Relaxed structures: amorphous SiO2/HfO2 with an oxide layer of 75% Al and 25% Bi

Each slab has the added oxide between SiO2 below and HfO2 above. Learned potentials melted, quenched and relaxed it. DFT then relaxed only its middle, for up to 12 steps.

A slab (Al6Bi2Hf24O108Si24), relaxed in r2SCAN:
164
Lattice="10.5 0 0 0 10.5 0 0 0 29" pbc="T T F"
O 5.676 0.878 5.185
O 5.989 3.707 5.317
O 4.788 8.552 5.401
O 7.83 5.786 5.593
O 5.156 6.067 5.947
O -0.001 6.681 6.04
Si 5.198 10.013 6.004
Si 5.959 2.256 6.067
Si 6.423 5.077 6.093
O 2.629 6.923 6.079
Si 4.192 7.309 6.307
Si 8.938 6.659 6.447
O 8.448 8.192 6.44
O 2.158 2.069 6.461
O 1.403 4.589 6.457
O 8.978 0.225 6.675
O 7.445 2.252 6.69
O 3.774 10.405 6.673
Si 1.363 6.176 6.78
O 10.113 2.678 6.983
O 6.44 9.789 7.025
Si 1.163 3.161 7.143
O 4.737 2.256 7.167
Si 8.029 9.513 7.233
Si 3.377 1.341 7.257
Si 8.837 1.728 7.288
O 6.666 4.734 7.687
O 4.245 7.67 7.904
O 8.926 6.031 7.958
O 1.363 6.406 8.408
O 6.693 7.176 8.528
Si 7.486 5.762 8.641
O 1.645 3.34 8.699
O 2.813 1.052 8.754
O 8.263 9.516 8.843
O 8.643 1.626 8.895
O 0.225 0.054 9.111
Si 5.213 7.354 9.145
O 10.198 8.005 9.231
Si 1.177 7.496 9.582
Si 9.661 9.472 9.575
Si 2.463 2.403 9.784
O 7.867 4.556 9.752
O 2.177 8.764 9.796
Al 1.772 10.45 9.828
Si 7.987 2.874 9.958
O 4.751 6.053 10.015
O 3.857 3.059 10.236
O 5.349 8.588 10.201
O 6.477 2.361 10.343
O 1.82 1.414 10.868
O 1.106 6.695 10.967
Si 5.169 2.81 11.223
O 8.966 2.804 11.248
O 9.445 9.488 11.169
Si 4.84 5.737 11.64
O 5.525 4.285 11.832
Si 5.635 8.572 11.809
O 7.089 9.211 12.211
O 5.687 6.988 12.257
O 4.805 1.752 12.375
O 0.539 4.149 12.419
O 3.422 5.686 12.4
Si 8.65 8.857 12.397
Si 9.691 3.301 12.6
Hf 1.497 5.852 12.6
O 4.493 9.369 12.578
O 8.889 7.402 13.015
O 10.137 1.892 13.318
Al 4.248 0.4 13.384
O 8.673 4.201 13.51
O 9.54 9.658 13.594
O 1.029 7.083 14.035
O 2.631 0.298 14.07
Si 9.8 0.65 14.233
Hf 9.859 7.785 14.808
O 5.238 0.394 14.852
Bi 6.457 2.064 14.916
Si 8.153 4.783 14.947
O 8.445 0.87 15.045
O 6.603 5.213 14.971
O 0.358 0.271 15.413
Si 2.025 0.146 15.538
O 8.999 6.071 15.54
Bi 4.151 8.059 15.461
O 4.87 3.274 16.034
O 8.347 3.582 15.986
O 4.178 6.123 16.088
O 8.274 8.761 16.14
O 2.211 9.096 16.131
Al 5.455 4.953 16.27
O 2.476 1.306 16.571
O 0.158 7.478 16.689
Hf 8.618 0.216 16.981
O 7.049 1.653 16.96
O 5.261 8.338 17.304
Al 9.342 6.47 17.402
Al 7.054 8.334 17.395
Hf 3.725 2.541 17.464
O 6.353 4.635 17.858
Hf 8.027 3.214 17.982
O 9.558 4.792 18.008
O 10.245 9.861 18.078
O 3.12 4.221 18.166
O 7.735 6.922 18.177
Hf 1.226 8.461 18.155
O 7.178 9.901 18.174
O 9.384 1.7 18.256
O 3.03 9.58 18.419
O 2.736 7.185 18.828
Al 4.268 8.349 18.893
O 4.488 1.501 18.967
O 10.37 7.109 19.088
O 7.106 2.311 19.546
O 1.456 1.633 19.616
O 5.062 6.927 19.621
Hf 3.265 5.447 19.694
Hf 6.503 5.593 19.667
Hf 2.984 0.443 19.846
Hf 6.575 0.5 19.792
Hf 10.255 0.524 19.757
Hf 10.187 5.368 19.839
O 1.251 9.599 20.249
O 4.872 9.643 20.215
O 4.943 4.458 20.307
O 1.455 4.647 20.296
O 8.302 4.667 20.258
O 8.396 10.193 20.36
O 3.121 0.466 21.93
O 6.621 0.47 21.931
O 10.114 0.471 21.931
O 3.122 5.716 21.929
O 6.62 5.719 21.929
O 10.114 5.72 21.93
O 3.126 3.19 22.121
O 6.626 3.193 22.127
O 10.126 3.194 22.127
O 3.127 8.441 22.122
O 6.627 8.443 22.127
O 10.125 8.445 22.127
Hf 1.376 4.307 22.413
Hf 4.876 4.308 22.414
Hf 8.374 4.31 22.416
Hf 1.376 9.557 22.414
Hf 4.877 9.557 22.415
Hf 8.375 9.56 22.418
Hf 3.126 1.721 23.514
Hf 6.626 1.722 23.517
Hf 10.125 1.724 23.516
Hf 3.126 6.97 23.512
Hf 6.626 6.97 23.515
Hf 10.125 6.973 23.515
O 1.373 0.428 23.884
O 4.876 0.427 23.886
O 8.371 0.431 23.891
O 1.378 2.869 23.94
O 4.874 2.869 23.941
O 8.377 2.872 23.942
O 1.373 5.678 23.882
O 4.875 5.676 23.885
O 8.371 5.68 23.888
O 1.378 8.118 23.939
O 4.875 8.118 23.941
O 8.377 8.121 23.943

A slab (Al6Bi2Hf24O108Si24), relaxed in r2SCAN:
164
Lattice="10.5 0 0 0 10.5 0 0 0 29" pbc="T T F"
O 1.223 1.496 5.487
O 0.797 4.043 5.48
O 8.543 4.627 5.456
O 10.306 6.548 5.478
O 5.775 4.204 5.717
O 3.434 2.932 5.771
O 0.224 9.252 5.816
Si 10.056 5 5.96
Si 1.808 2.898 6.096
Si 1.114 0.074 6.269
Si 7.151 4.893 6.28
O 6.842 6.506 6.312
O 2.092 7.518 6.308
O 2.669 10.062 6.322
Si 0.482 7.724 6.36
O 4.549 8.046 6.618
Si 4.738 3.371 6.674
Si 3.081 8.616 6.956
Si 5.918 7.465 7.249
O 5.706 2.26 7.444
O 0.391 0.531 7.637
O 10.038 4.964 7.592
O 1.788 3.089 7.734
O 7.397 4.171 7.727
O 6.677 8.809 7.731
O 8.363 1.619 7.822
O 4.088 4.281 7.87
O 0.072 7.45 7.936
Si 7.131 2.637 8.211
Si 9.507 0.617 8.444
O 5.611 6.534 8.541
O 2.691 8.867 8.521
O 8.942 9.605 8.549
Si 2.647 4.184 8.606
O 1.87 5.605 8.596
Si 0.286 5.98 8.616
Si 7.537 9.067 9.077
O 10.15 1.377 9.709
O 6.77 2.42 9.768
O 6.697 10.236 9.833
Si 6.57 6.406 9.906
O 7.539 7.726 9.952
O 7.643 5.212 10.102
O 10.208 5.867 10.097
Si 2.679 8.736 10.109
O 2.706 3.776 10.18
O 4.029 8.092 10.61
Si 6.778 1.09 10.725
Si 9.032 5.113 10.934
Si 9.615 1.933 11.092
O 9.383 3.545 11.07
O 1.61 9.152 11.136
O 5.652 6.246 11.217
O 8.267 1.069 11.36
Si 2.968 4.268 11.727
O 3.085 5.915 11.73
Si 4.324 6.97 11.796
O 5.794 1.14 11.962
O 4.358 3.622 12.204
O 10.485 1.513 12.355
O 8.939 5.878 12.352
O 1.744 3.813 12.722
O 4.62 7.654 13.18
O 8.917 8.467 13.292
Al 6.539 1.167 13.548
Al 9.444 1.782 13.718
O 7.838 2.337 13.744
Si 8.944 6.843 13.656
Bi 1.457 9.333 13.711
O 3.422 9.991 13.829
Bi 5.517 3.984 13.865
O 7.041 10.102 14.041
Si 1.587 3.399 14.3
O 3.88 5.175 14.537
O 10.345 6.773 14.455
Si 8.431 9.502 14.461
O 5.313 1.879 14.618
O 7.671 6.44 14.564
O 0.239 2.472 14.69
Al 4.22 8.37 14.715
O 9.508 0.27 14.77
O 2.771 2.462 14.804
O 2.426 7.858 14.989
O 1.375 4.665 15.228
Hf 3.727 0.823 15.345
O 1.61 0.118 15.768
O 5.212 7.003 15.823
O 4.913 9.611 15.813
Hf 1.084 6.423 15.932
O 8.413 8.663 15.852
Al 0.143 1.209 16.041
Si 4.215 5.677 16.03
Al 7.08 7.073 16.089
O 4.976 4.425 16.672
O 3.006 6.096 17.064
O 10.067 2.535 17.192
O 7.454 5.783 17.347
O 0.411 8.019 17.276
O 3.627 0.687 17.441
O 10.395 5.53 17.427
O 10.352 0.128 17.539
O 7.057 0.243 17.612
O 6.854 8.209 17.556
O 7.141 3.177 17.744
O 3.437 8.543 17.714
Hf 8.637 9.434 17.829
Hf 1.717 9.489 17.801
Hf 8.915 4.156 17.905
Hf 5.235 9.479 17.873
Al 5.693 4.088 18.173
O 1.736 2.693 19.011
Hf 0.029 1.636 19.081
Hf 7.058 1.596 19.099
O 5.127 2.712 19.105
Hf 0.112 6.739 19.081
Hf 7.012 6.822 19.112
Hf 3.337 6.934 19.082
O 8.839 7.959 19.148
Hf 3.399 1.699 19.168
O 5.214 7.894 19.318
O 5.464 5.357 19.39
O 1.687 8.082 19.395
O 1.761 0.187 19.472
O 5.286 0.203 19.543
O 8.743 0.2 19.533
O 8.892 2.777 19.455
O 8.81 5.421 19.554
O 1.8 5.585 19.577
O 0.026 1.333 21.198
O 3.532 1.329 21.193
O 7.038 1.329 21.193
O 0.036 6.585 21.207
O 3.542 6.584 21.198
O 7.037 6.582 21.202
O 0.033 4.059 21.396
O 3.536 4.056 21.384
O 7.036 4.055 21.393
O 0.031 9.304 21.399
O 3.532 9.304 21.392
O 7.036 9.302 21.394
Hf 1.787 5.175 21.683
Hf 5.286 5.173 21.681
Hf 8.784 5.174 21.689
Hf 1.782 10.421 21.681
Hf 5.285 10.418 21.676
Hf 8.782 10.422 21.682
Hf 0.032 2.586 22.783
Hf 3.534 2.586 22.775
Hf 7.033 2.582 22.779
Hf 0.033 7.838 22.792
Hf 3.535 7.835 22.785
Hf 7.034 7.834 22.789
O 1.782 1.294 23.149
O 5.285 1.29 23.145
O 8.78 1.291 23.156
O 1.787 3.735 23.205
O 5.281 3.732 23.205
O 8.782 3.733 23.213
O 1.792 6.543 23.157
O 5.285 6.54 23.158
O 8.783 6.542 23.164
O 1.783 8.986 23.213
O 5.284 8.984 23.209
O 8.782 8.985 23.217

A slab (Al6Bi2Hf24O108Si24), relaxed in r2SCAN:
164
Lattice="10.5 0 0 0 10.5 0 0 0 29" pbc="T T F"
O 4.267 8.167 5.331
O 5.078 5.465 5.385
O 4.216 2.88 5.459
O 3.462 0.288 5.574
O 9.48 2.924 5.771
O 6.843 3.628 5.823
O 1.594 2.156 5.853
Si 5.203 6.975 6.01
O 1.657 8.867 5.97
Si 3.172 1.799 6.13
Si 5.261 3.991 6.085
O 6.788 7.422 6.113
Si 3.259 9.254 6.081
O 10.28 0.239 6.206
O 8.656 5.58 6.294
O 9.494 8.159 6.342
Si 0.085 1.847 6.402
Si 8.335 3.964 6.398
Si 0.212 9.227 6.694
Si 8.275 7.118 6.774
O 4.516 6.729 7.45
O 3.427 1.845 7.741
O 4.916 3.97 7.697
O 3.715 9.208 7.652
O 0.013 2.103 8.004
O 8.313 3.641 7.979
O 0.502 9.185 8.312
O 8.092 7.309 8.395
Si 3.869 7.798 8.45
Si 4.4 2.756 8.67
Si 9.313 2.744 8.872
O 2.362 7.375 8.877
O 5.733 1.923 9.065
Si 1.062 8.159 9.383
O 8.286 1.637 9.525
O 10.472 7.012 9.568
Si 7.673 6.698 9.853
O 4.629 7.867 9.852
O 3.525 2.91 10.004
O 6.243 5.918 10
O 10.096 3.455 10.095
Si 6.882 1.914 10.267
O 8.726 5.672 10.585
Si 4.939 6.532 10.752
O 7.602 8.035 10.79
O 1.202 8.951 10.765
O 3.702 5.469 10.879
Si 10.182 6.308 10.985
O 6.357 0.711 11.225
O 1.93 0.869 11.162
Si 2.919 2.13 11.275
O 7.096 3.173 11.355
O 1.153 5.774 11.405
Al 10.45 3.165 11.761
O 1.957 3.38 11.815
Si 2.49 5.023 11.897
Si 1.698 9.931 11.932
O 9.783 7.426 12.113
O 5.194 7.191 12.194
Si 8.326 8.187 12.223
O 4.08 1.635 12.25
O 9.811 1.648 12.253
Si 5.523 0.974 12.586
O 2.997 9.252 12.555
O 8.582 9.736 12.566
Si 6.906 3.491 12.991
O 10.197 4.359 12.968
Al 4.502 8.599 13.002
O 6.113 4.867 13.146
O 0.575 10.087 13.134
Si 9.586 0.377 13.176
O 5.483 10.034 13.327
O 2.985 5.214 13.387
O 7.562 7.486 13.445
O 6.213 2.103 13.495
Al 6.205 6.439 13.905
O 8.034 3.507 14.227
O 5.036 7.767 14.475
O 8.899 0.779 14.585
Al 9.606 4.315 14.569
Bi 0.326 7.646 14.552
Al 3.108 4.452 14.959
O 3.748 2.887 15.304
O 2.246 7.961 15.272
Bi 6.754 9.366 15.311
O 9.496 5.918 15.363
O 1.447 4.59 15.533
O 6.224 0.799 15.724
O 6.698 6.097 15.675
Hf 7.804 1.936 15.875
O 9.94 8.945 15.866
O 9.894 3.184 16.028
O 4.135 5.558 15.955
Hf 3.838 7.516 16.153
Al 8.256 6.243 16.543
O 6.267 3.102 16.721
Si 0.764 3.763 16.73
O 5.145 9.033 16.678
Hf 4.251 2.269 17.078
Hf 5.754 4.976 17.228
O 8.352 0.626 17.48
O 1.868 2.805 17.465
O 8.076 7.757 17.493
O 8.033 4.836 17.627
O 3.101 0.684 17.726
Hf 9.656 9.193 17.815
O 0.387 4.738 18.025
O 3.214 8.059 17.962
O 4.113 4.036 18.074
O 5.545 1.095 18.429
O 0.167 7.569 18.395
Hf 4.407 9.802 18.417
O 5.806 6.449 18.56
O 0.663 10.057 18.768
Hf 2.212 4.147 19.242
Hf 9.191 4.234 19.189
Hf 7.294 0.688 19.264
Hf 1.675 1.156 19.284
Hf 7.163 7.606 19.345
Hf 1.805 7.921 19.344
O 6.053 9.322 19.439
O 0.485 2.794 19.613
O 8.227 2.523 19.703
O 2.61 6.06 19.746
O 8.507 9.462 19.669
O 3.148 2.484 19.875
O 8.537 6.035 19.875
O 2.998 9.641 19.893
O 1.86 0.788 21.456
O 7.11 0.785 21.456
O 1.86 4.286 21.458
O 7.108 4.287 21.458
O 1.86 7.787 21.455
O 7.111 7.783 21.455
O 4.388 0.787 21.657
O 9.64 0.784 21.656
O 4.388 4.29 21.656
O 9.638 4.281 21.657
O 4.389 7.787 21.654
O 9.639 7.784 21.654
Hf 3.278 2.538 21.941
Hf 8.527 2.533 21.942
Hf 3.277 6.039 21.941
Hf 8.528 6.034 21.94
Hf 3.278 9.536 21.941
Hf 8.528 9.535 21.941
Hf 0.616 0.782 23.044
Hf 5.863 0.785 23.043
Hf 0.614 4.282 23.043
Hf 5.863 4.287 23.044
Hf 0.613 7.783 23.042
Hf 5.865 7.785 23.042
O 1.911 2.534 23.414
O 7.158 2.534 23.413
O 1.912 6.037 23.414
O 7.162 6.038 23.415
O 1.911 9.534 23.414
O 7.16 9.538 23.412
O 4.718 2.539 23.469
O 9.97 2.532 23.468
O 4.721 6.039 23.468
O 9.971 6.033 23.465
O 4.72 9.535 23.468
O 9.97 9.533 23.467

A slab (Al6Bi2Hf24O108Si24), relaxed in r2SCAN:
164
Lattice="10.5 0 0 0 10.5 0 0 0 29" pbc="T T F"
O 6.141 0.869 5.451
O 5.346 5.989 5.629
O 4.824 8.987 5.572
O 8.602 1.873 5.738
O 6.362 3.542 5.678
O 3.577 0.885 6.071
Si 7.016 2.098 6.078
Si 4.957 0.007 6.179
O 0.947 1.643 6.212
O 10.083 3.88 6.201
Si 5.143 7.518 6.239
O 1.465 5.712 6.305
O 9.335 6.486 6.262
Si 9.977 2.309 6.547
Si 5.979 4.816 6.607
O 6.708 7.78 6.719
Si 10.425 5.354 6.757
Si 2.174 0.802 6.892
O 1.809 9.721 6.864
Si 7.979 6.825 7.137
O 3.753 7.246 7.102
O 7.331 5.355 7.327
Si 2.366 6.455 7.456
O 6.782 2.084 7.691
O 5.356 10.391 7.777
O 5.014 4.557 7.888
O 1.222 7.476 8.001
O 9.706 1.882 8.093
Si 1.21 9.049 8.211
O 10.347 5.186 8.373
Si 6.513 0.741 8.548
O 2.41 1.189 8.488
O 8.545 7.534 8.457
O 10.334 9.829 8.486
O 2.702 5.34 8.583
O 7.905 10.429 8.566
Si 9.359 0.531 8.928
Si 4.13 4.897 9.204
O 2.161 9.328 9.502
Si 2.425 0.377 9.883
O 6.104 1.17 10.005
Si 10.065 5.004 9.955
O 4.59 6.163 10.102
Si 8.569 7.546 10.131
O 4.115 3.58 10.152
O 9.797 3.482 10.364
O 8.835 5.97 10.434
O 9.209 0.947 10.475
O 3.766 0.359 10.797
O 1.349 1.079 10.799
O 0.841 5.455 10.828
O 7.206 8.017 10.909
O 9.716 8.476 10.901
Si 5.241 0.705 11.245
Si 9.26 2.321 11.344
Si 4.234 6.303 11.681
Si 4.2 3.426 11.772
O 7.816 2.774 11.851
O 5.235 2.12 12.139
O 2.712 6.427 12.132
O 5.954 10.059 12.083
O 4.999 7.578 12.238
Si 6.353 8.475 12.237
O 2.808 2.98 12.338
O 4.753 4.864 12.31
Si 1.191 5.908 12.332
Si 10.324 8.622 12.443
Hf 1.596 1.481 12.704
O 10.146 2.005 12.681
O 0.24 7.108 12.833
O 1.115 9.575 12.764
Al 6.79 2.461 13.145
O 1.015 4.742 13.414
O 9.316 9.174 13.595
O 6.921 8.257 13.701
O 2.818 0.433 13.889
O 5.977 3.555 14.175
Al 2.1 9.351 14.332
O 7.411 1.447 14.432
Bi 6.343 5.646 14.652
O 2.7 7.802 14.73
O 1.474 2.569 14.81
Al 8.259 8.424 14.833
Si 0.846 4.135 14.93
Bi 9.401 0.892 14.988
Al 2.71 1.333 15.537
O 4.445 1.514 15.463
O 9.875 4.248 15.549
O 8.345 6.796 15.453
Al 3.011 6.481 15.79
O 1.498 10.216 15.815
Hf 6.055 2.361 15.949
O 1.859 5.039 15.885
O 4.627 5.732 15.909
O 8.437 9.778 16.002
O 6.967 4.382 16.328
Hf 8.608 5.517 17.067
O 7.231 1.388 17.306
O 2.499 1.557 17.32
O 9.953 1.286 17.39
O 10.336 6.633 17.495
O 2.73 6.822 17.477
O 6.767 6.575 17.608
O 5.072 2.923 17.665
Al 8.429 0.037 17.767
Hf 1.125 10.493 17.847
Hf 5.358 5.038 17.941
Hf 1.365 5.21 18.044
O 9.713 4.23 18.227
O 9.872 9.515 18.263
O 3.371 4.49 18.364
O 7.396 9.503 18.672
O 4.766 8.844 18.776
Hf 3.168 2.543 18.949
O 6.829 4.146 18.985
O 1.67 8.954 18.955
Hf 6.547 2.221 19.106
Hf 10.147 2.522 19.128
Hf 10.209 7.776 19.146
Hf 6.543 7.893 19.127
O 1.372 3.578 19.233
Hf 3.267 7.761 19.157
O 1.291 1.158 19.551
O 8.419 1.424 19.614
O 4.893 6.348 19.571
O 8.465 6.834 19.571
O 4.781 1.426 19.679
O 1.33 6.444 19.652
O 3.113 2.462 21.272
O 6.621 2.459 21.27
O 10.119 2.459 21.274
O 3.113 7.711 21.268
O 6.621 7.709 21.266
O 10.118 7.708 21.269
O 3.12 5.185 21.463
O 6.623 5.183 21.458
O 10.123 5.181 21.464
O 3.121 10.436 21.462
O 6.622 10.434 21.464
O 10.122 10.432 21.463
Hf 4.873 6.301 21.75
Hf 1.371 1.053 21.756
Hf 4.872 1.051 21.755
Hf 8.373 1.05 21.756
Hf 1.371 6.302 21.755
Hf 8.373 6.3 21.751
Hf 3.121 3.718 22.855
Hf 6.623 3.717 22.851
Hf 10.122 3.715 22.858
Hf 3.12 8.967 22.853
Hf 6.622 8.963 22.851
Hf 10.121 8.964 22.853
O 1.37 2.426 23.228
O 4.87 2.426 23.223
O 8.372 2.423 23.226
O 1.369 7.675 23.224
O 4.871 7.674 23.218
O 8.371 7.672 23.221
O 1.374 4.868 23.285
O 4.874 4.866 23.278
O 8.37 4.866 23.28
O 1.372 10.117 23.282
O 4.871 10.115 23.281
O 8.372 10.113 23.283

A slab (Al6Bi2Hf24O108Si24), relaxed in r2SCAN:
164
Lattice="10.5 0 0 0 10.5 0 0 0 29" pbc="T T F"
O 1.266 4.502 5.379
O 0.423 7.21 5.487
O 9.204 5.132 5.556
O 2.024 1.841 5.704
O 6.231 4.824 5.744
O 7.524 7.031 5.812
O 1.295 9.807 5.772
Si 0.225 5.643 5.943
O 9.134 9.117 5.927
O 6.347 9.361 5.894
O 3.734 3.728 6.088
Si 2.143 3.384 6.208
Si 7.704 5.474 6.15
Si 0.193 8.676 6.212
O 3.873 10.435 6.296
Si 2.305 0.413 6.438
Si 7.675 8.526 6.374
Si 4.957 4.532 6.772
Si 5.14 9.681 6.969
O 4.251 5.845 7.411
O 0.579 5.734 7.537
O 1.551 3.405 7.75
O 7.866 5.01 7.699
O 4.654 8.32 7.708
O 0.396 8.59 7.804
O 2.048 0.667 8.021
O 5.615 3.677 7.989
O 7.579 8.41 7.999
O 5.914 10.472 8.171
O 7.849 2.363 8.438
Si 7.139 3.821 8.518
Si 4.088 7.032 8.498
Si 1.022 4.642 8.662
O 2.556 7.418 8.848
Si 7.001 9.549 8.994
Si 1.189 8.236 9.152
O 8.203 0.039 9.453
Si 1.893 0.561 9.616
O 10.233 4.649 9.652
O 2.273 4.908 9.683
O 4.869 6.617 9.833
Si 7.829 1.55 9.877
O 0.169 7.314 9.984
O 1.532 9.54 9.989
O 7.168 4.306 10.054
O 0.823 1.595 10.313
O 6.395 8.907 10.34
O 6.347 1.622 10.588
Si 10.194 5.954 10.648
O 3.057 1.017 10.711
O 8.84 2.113 11.005
Si 2.269 4.85 11.309
O 8.726 6.11 11.253
Si 7.514 5.037 11.435
Si 4.875 6.494 11.439
Si 1.876 1.798 11.591
O 0.864 5.588 11.767
O 2.19 3.352 11.856
O 3.581 5.601 11.887
O 6.182 5.729 11.955
Si 6.14 9.031 11.962
Si 5.878 1.412 12.155
O 4.945 7.903 12.211
O 5.357 10.4 12.32
Si 8.492 2.498 12.548
O 8.012 4.042 12.586
O 4.796 2.439 12.729
O 7.484 8.916 12.791
O 1.418 1.08 12.973
O 7.264 1.571 13.037
O 10.264 8.193 13.215
O 9.812 2.461 13.452
Al 8.857 8.999 13.901
Bi 0.085 6.348 14.024
O 2.309 6.541 14.04
Si 0.171 1.214 14.07
O 9.677 0.016 14.307
Al 4.373 2.957 14.319
O 2.865 3.947 14.505
Al 3.679 5.554 14.686
O 5.206 4.508 14.774
Bi 2.526 8.374 15.185
O 0.294 4.388 15.447
O 8.254 8.199 15.379
O 0.888 1.725 15.468
O 4.24 1.818 15.593
Al 1.641 3.348 15.58
O 7.914 5.434 15.636
O 4.141 6.924 15.728
O 7.839 3.017 15.828
O 0.699 7.46 15.897
Al 6.495 4.363 15.985
Al 9.214 4.253 16.138
Hf 7.829 7.116 16.878
O 2.268 3.127 17.236
O 5.921 3.163 17.307
O 6.017 5.626 17.36
O 2.699 8.333 17.39
Hf 4.276 1.759 17.545
Hf 7.754 1.849 17.482
O 9.647 3.061 17.477
O 9.547 5.609 17.488
O 9.479 0.547 17.605
O 2.504 0.571 17.631
O 6.052 0.605 17.58
O 2.495 5.816 17.728
Hf 4.361 6.984 17.848
O 6.234 8.162 17.753
Hf 0.743 1.692 17.861
Hf 0.713 6.961 17.877
O 9.189 8.033 18.083
Hf 2.588 9.604 19.046
O 7.723 2.999 19.12
O 4.173 3.163 19.088
Hf 2.476 4.288 19.05
Hf 6.026 4.348 19.055
Hf 9.468 4.338 19.135
Hf 5.917 9.693 19.061
Hf 9.601 9.663 19.097
O 0.879 8.451 19.207
O 0.803 3.092 19.342
O 4.257 8.407 19.319
O 0.764 0.421 19.527
O 4.292 0.426 19.495
O 0.67 5.636 19.547
O 4.38 5.671 19.502
O 7.745 5.523 19.567
O 7.76 10.499 19.551
O 6.022 4.442 21.207
O 9.518 4.446 21.205
O 2.518 4.45 21.204
O 2.513 9.696 21.204
O 6.02 9.693 21.209
O 9.51 9.696 21.208
O 2.519 1.721 21.406
O 6.019 1.717 21.413
O 9.517 1.721 21.408
O 2.517 6.973 21.39
O 6.016 6.967 21.398
O 9.514 6.97 21.394
Hf 0.766 0.606 21.694
Hf 4.266 0.606 21.7
Hf 7.768 0.604 21.701
Hf 0.765 5.856 21.682
Hf 4.264 5.853 21.688
Hf 7.766 5.851 21.688
Hf 2.519 3.192 22.79
Hf 6.02 3.189 22.795
Hf 9.52 3.192 22.792
Hf 2.515 8.437 22.784
Hf 6.017 8.434 22.788
Hf 9.515 8.435 22.787
O 0.77 2.04 23.221
O 4.268 2.04 23.227
O 7.77 2.038 23.229
O 0.768 4.481 23.155
O 4.266 4.48 23.16
O 7.771 4.479 23.163
O 0.766 7.285 23.21
O 4.263 7.285 23.214
O 7.765 7.283 23.215
O 0.761 9.726 23.159
O 4.261 9.725 23.162
O 7.764 9.723 23.168

A slab (Al6Bi2Hf24O108Si24), relaxed in r2SCAN:
164
Lattice="10.5 0 0 0 10.5 0 0 0 29" pbc="T T F"
O 4.432 2.27 5.347
O 1.666 3.479 5.464
O 6.175 0.134 5.632
O 9.395 3.806 5.691
O 7.003 2.709 5.765
O 8.606 9.774 6.016
Si 5.783 1.675 6.074
Si 3.135 2.977 6.08
O 7.207 5.324 6.307
O 6.801 7.912 6.289
O 0.163 8.031 6.339
Si 0.353 3.848 6.415
Si 7.929 3.869 6.418
Si 7.053 9.508 6.459
O 0.58 0.2 6.572
O 3.737 4.37 6.645
O 2.503 6.864 6.792
Si 10.016 9.482 6.755
O 0.433 5.36 7.032
O 2.725 1.775 7.085
Si 6.63 6.561 7.194
Si 0.928 6.899 7.245
Si 3.577 5.791 7.391
O 5.041 6.431 7.483
Si 1.262 1.297 7.575
O 0.365 2.667 7.562
O 5.627 1.62 7.709
O 8.175 3.65 8.004
O 6.676 9.743 8.031
O 9.646 9.429 8.324
O 7.392 6.573 8.639
Si 6.426 0.661 8.766
O 2.892 5.455 8.822
O 0.65 7.372 8.8
O 1.536 0.612 9.004
O 7.923 1.244 9.029
Si 8.202 2.826 9.42
Si 10.178 8.481 9.511
O 5.538 0.534 10.108
Si 8.169 6.463 10.068
O 9.588 2.81 10.204
O 2.143 3.357 10.29
O 6.949 3.464 10.341
Si 2.892 4.771 10.266
O 8.849 7.93 10.288
O 9.522 5.532 10.391
Si 1.601 10.498 10.491
O 0.588 9.226 10.615
O 4.484 4.704 10.733
O 3.135 9.985 10.688
Al 0.651 2.719 10.937
O 1.817 5.793 11.018
O 6.968 5.962 11.053
Si 6.058 4.572 11.185
Si 4.569 10.476 11.261
O 1.053 1.121 11.481
Si 0.277 5.626 11.482
O 5.391 9.24 11.952
O 0.307 4.068 12.254
O 4.231 1.105 12.395
O 10.386 6.695 12.586
O 6.056 4.275 12.783
O 4.348 6.96 12.791
Si 5.308 8.232 13.197
O 2.314 10.109 13.428
Si 3.03 1.133 13.497
O 2.135 2.429 13.488
O 2.473 5.103 13.57
Bi 8.71 4.294 13.732
O 6.74 7.728 13.748
Al 1.321 3.875 13.834
Si 3.302 6.377 13.896
Bi 10.176 8.417 13.906
O 8.431 2.367 14.273
Al 5.594 4.593 14.441
O 2.331 7.617 14.352
O 4.541 8.96 14.447
Si 2.937 9.147 14.595
O 9.044 6.956 14.771
O 3.567 0.97 15.038
O 7.083 5.385 14.995
Si 7.449 6.983 15.044
O 0.106 4.17 15.105
O 4.38 5.86 15.079
O 5.285 3.23 15.357
O 8.952 9.694 15.372
O 0.52 1.247 15.564
Hf 9.102 1.256 15.772
O 2.262 9.517 16.006
Al 2.056 0.882 16.284
O 6.897 0.661 16.447
Hf 5.059 1.664 16.448
O 7.038 7.665 16.42
Al 10.276 4.163 16.92
Al 4.041 6.02 16.852
O 2.88 2.248 17.098
O 9.107 2.82 17.155
Hf 7.761 9.399 17.155
O 9.349 5.563 17.349
O 2.407 5.724 17.277
O 4.234 7.702 17.32
O 4.335 0.035 17.504
O 9.135 0.367 17.865
O 5.312 5.434 17.941
O 1.536 0.321 18.024
Hf 2.92 9.103 18.03
O 5.454 2.346 18.314
O 0.805 3.797 18.375
O 9.117 8.384 18.465
O 6.475 9.17 18.672
Hf 2.121 2.233 18.933
O 1.273 8.457 18.89
Hf 8.949 6.432 18.986
Hf 8.7 2.266 19.098
Hf 5.34 7.477 19.078
Hf 10.476 9.888 19.091
Hf 2.018 5.412 19.181
Hf 5.345 0.301 19.286
O 3.336 3.823 19.421
O 7.524 3.837 19.367
Hf 5.506 4.064 19.356
O 4.134 9.046 19.598
O 7.228 1.129 19.793
O 0.089 1.459 19.774
O 0.217 6.225 19.802
O 3.686 6.458 19.809
O 7.054 6.58 19.761
O 3.604 1.199 19.86
O 1.929 5.096 21.421
O 5.428 5.098 21.419
O 8.938 5.097 21.42
O 1.93 10.346 21.42
O 5.431 10.35 21.42
O 8.938 10.346 21.42
O 1.929 2.374 21.616
O 5.426 2.377 21.613
O 8.927 2.374 21.618
O 1.926 7.624 21.619
O 5.426 7.625 21.616
O 8.923 7.623 21.618
Hf 0.178 1.261 21.903
Hf 3.677 1.262 21.903
Hf 7.176 1.264 21.904
Hf 0.175 6.511 21.906
Hf 3.675 6.513 21.905
Hf 7.174 6.513 21.906
Hf 1.929 3.847 23.005
Hf 5.427 3.848 23.003
Hf 8.93 3.848 23.005
Hf 1.927 9.098 23.005
Hf 5.427 9.099 23.005
Hf 8.927 9.097 23.005
O 0.178 2.701 23.427
O 3.679 2.702 23.429
O 7.175 2.703 23.429
O 0.179 5.142 23.38
O 3.677 5.144 23.378
O 7.178 5.142 23.375
O 0.174 7.951 23.43
O 3.677 7.953 23.43
O 7.173 7.951 23.433
O 0.179 10.391 23.378
O 3.676 10.393 23.376
O 7.179 10.393 23.375
